Relaxed crystal structures

Sr3PbO (Pm-3m), relaxed in PBE:
{"group": "Pm-3m", "cell": {"a": 5.204}, "sites": [["Sr", "3c", 0, 0.5, 0.5], ["Pb", "1a", 0, 0, 0], ["O", "1b", 0.5, 0.5, 0.5]]}

Sr2PdO3 (Immm), relaxed in PBE:
{"group": "Immm", "cell": {"a": 4.03, "b": 3.579, "c": 12.864}, "sites": [["Sr", "4i", 0, 0, 0.353], ["Pd", "2a", 0, 0, 0], ["O", "4i", 0, 0, 0.1605], ["O", "2b", 0.5, 0, 0]]}

Sr4As2O (I4/mmm), relaxed in PBE:
{"group": "I4/mmm", "cell": {"a": 4.872, "c": 16.441}, "sites": [["Sr", "4c", 0, 0.5, 0], ["Sr", "4e", 0, 0, 0.3261], ["As", "4e", 0, 0, 0.1361], ["O", "2b", 0, 0, 0.5]]}

LiSrAs (Pnma), relaxed in PBE:
{"group": "Pnma", "cell": {"a": 7.648, "b": 4.521, "c": 8.145}, "sites": [["Sr", "4c", 0.0088, 0.25, 0.7018], ["Li", "4c", 0.1518, 0.25, 0.0691], ["As", "4c", 0.2772, 0.25, 0.4037]]}

SrMgGe (Pnma), relaxed in PBE:
{"group": "Pnma", "cell": {"a": 7.869, "b": 4.632, "c": 8.628}, "sites": [["Sr", "4c", 0.0156, 0.25, 0.6833], ["Mg", "4c", 0.1423, 0.25, 0.0625], ["Ge", "4c", 0.2794, 0.25, 0.3898]]}

SrMgGe (P4/nmm), relaxed in PBE:
{"group": "P4/nmm", "origin": 2, "cell": {"a": 4.57, "c": 7.641}, "sites": [["Mg", "2a", 0.75, 0.25, 0], ["Ge", "2c", 0.25, 0.25, 0.2215], ["Sr", "2c", 0.25, 0.25, 0.66]]}

Sr3GeO (Pnma), relaxed in PBE:
{"group": "Pbnm", "cell": {"a": 7.173, "b": 7.211, "c": 10.172}, "sites": [["Ge", "4c", 0.9937, 0.0264, 0.25], ["O", "4b", 0, 0.5, 0], ["Sr", "4c", 0.0617, 0.4897, 0.25], ["Sr", "8d", 0.718, 0.2816, 0.032]]}

Ca3GeO (Pm-3m), relaxed in PBE:
{"group": "Pm-3m", "cell": {"a": 4.736}, "sites": [["Ca", "3c", 0, 0.5, 0.5], ["Ge", "1a", 0, 0, 0], ["O", "1b", 0.5, 0.5, 0.5]]}

SrMgSi (P4/nmm), relaxed in PBE:
{"group": "P4/nmm", "origin": 2, "cell": {"a": 4.534, "c": 7.574}, "sites": [["Mg", "2a", 0.75, 0.25, 0], ["Si", "2c", 0.25, 0.25, 0.2186], ["Sr", "2c", 0.25, 0.25, 0.6595]]}

SrZnSi (P63/mmc), relaxed in PBE:
{"group": "P6_3/mmc", "cell": {"a": 4.297, "c": 9.062}, "sites": [["Sr", "2a", 0, 0, 0], ["Zn", "2c", "1/3", "2/3", 0.25], ["Si", "2d", "1/3", "2/3", 0.75]]}

NaSrAs (P-62m), relaxed in PBE:
{"group": "P-62m", "cell": {"a": 7.883, "c": 4.609}, "sites": [["Sr", "3g", 0.5854, 0, 0.5], ["Na", "3f", 0.242, 0, 0], ["As", "2c", "1/3", "2/3", 0], ["As", "1b", 0, 0, 0.5]]}

SrBeSi (P63/mmc), relaxed in PBE:
{"group": "P6_3/mmc", "cell": {"a": 4.032, "c": 9.178}, "sites": [["Sr", "2a", 0, 0, 0], ["Be", "2c", "1/3", "2/3", 0.25], ["Si", "2d", "1/3", "2/3", 0.75]]}

CaBeSi (P63/mmc), relaxed in PBE:
{"group": "P6_3/mmc", "cell": {"a": 3.946, "c": 8.431}, "sites": [["Ca", "2a", 0, 0, 0], ["Be", "2c", "1/3", "2/3", 0.25], ["Si", "2d", "1/3", "2/3", 0.75]]}

LiSr2Pt (Fm-3m), relaxed in PBE:
{"group": "Fm-3m", "cell": {"a": 7.604}, "sites": [["Sr", "8c", 0.25, 0.25, 0.25], ["Li", "4b", 0.5, 0.5, 0.5], ["Pt", "4a", 0, 0, 0]]}
